Computed properties of Ba2BiSb3Se8 (Cm)

This crystal was derived from BaBi2O4 (C2/m; itself a constructed crystal) by replacing 75% of the Bi by Sb in an ordered pattern, then replacing O by Se.

Method
The geometry is from r2SCAN+D3(BJ) (VASP, 520 eV cutoff) under symmetry constraints. Single-point runs followed with the hybrid HSE06+D3(BJ) (VASP).

Computing times, on virtual CPUs of a shared Intel Xeon server
Method | k-points | One run
r2SCAN+D3(BJ) (VASP) | 5×3×5 | 6 min on 4 CPUs
MS-PBEl (VASP) | 5×3×5 | 5 min on 4 CPUs
rSCAN (VASP) | 5×3×5 | 11 min on 2 CPUs
r2SCAN50 (VASP) | 3×2×3 | 6.6 min on 16 CPUs
HSE06+D3(BJ) (VASP) | 3×2×3 | 6.4 min on 16 CPUs
One run is the wall time to compute the 14-atom cell from scratch, at fixed geometry with those k-points, plus any analysis of its bands, orbitals and charges, which differs between methods.

An atom moved by 0.8 Å as the cell relaxed, so its bonds may not be those that it was built with. The cell's proportions changed by 41% as it relaxed. A machine-learned potential finds that this structure, once disturbed, distorts and gains at least 23 meV per atom. Spin-orbit coupling is left out of the properties listed below, though the crystal holds Bi and Sb.

Structure
The crystal is monoclinic (Cm). Its primitive cell in extended XYZ format, in Å:
14
Lattice="0 5.6974 0 -0.218 0 6.8434 11.0678 -2.8487 1.062" pbc="T T T"
Se 1.409 0 1.521
Se 9.415 2.849 6.334
Se 4.483 0 5.988
Se 6.376 2.849 1.934
Se 7.621 0 4.495
Se 3.293 2.849 3.464
Se 9.045 0 1.532
Se 1.904 2.849 6.368
Ba 4.66 0 2.427
Ba 6.106 2.849 5.482
Sb 1.935 0 5.835
Sb 8.918 2.849 2.028
Sb 9.72 0 5.927
Bi 1.063 2.849 2.003

Properties
Property | r2SCAN+D3(BJ) | HSE06+D3(BJ)
Band gap (eV) | 0.53 | 0.83
Formation energy (eV/atom) | −0.871 | n/a
Volume per atom (Å³) | 30.92 | n/a
Harmonic-mean electron mass (m_e) | 0.225 | n/a

In r2SCAN+D3(BJ) the gap is indirect; the valence edge is mainly Se p. r2SCAN50 typically makes a semiconductor's gap 2.2 eV too wide. The hybrid r2SCAN50 in the program VASP disagrees on the band gap, giving 2.82 eV. Rev-vdW-DF2 in the program VASP disagrees on the band gap, giving 0.14 eV.

Stability
At 0 K, the machine-learned potential MACE-MPA-0+D3(BJ) finds it unstable, with imaginary vibration at the zone centre (down to 63i cm⁻¹).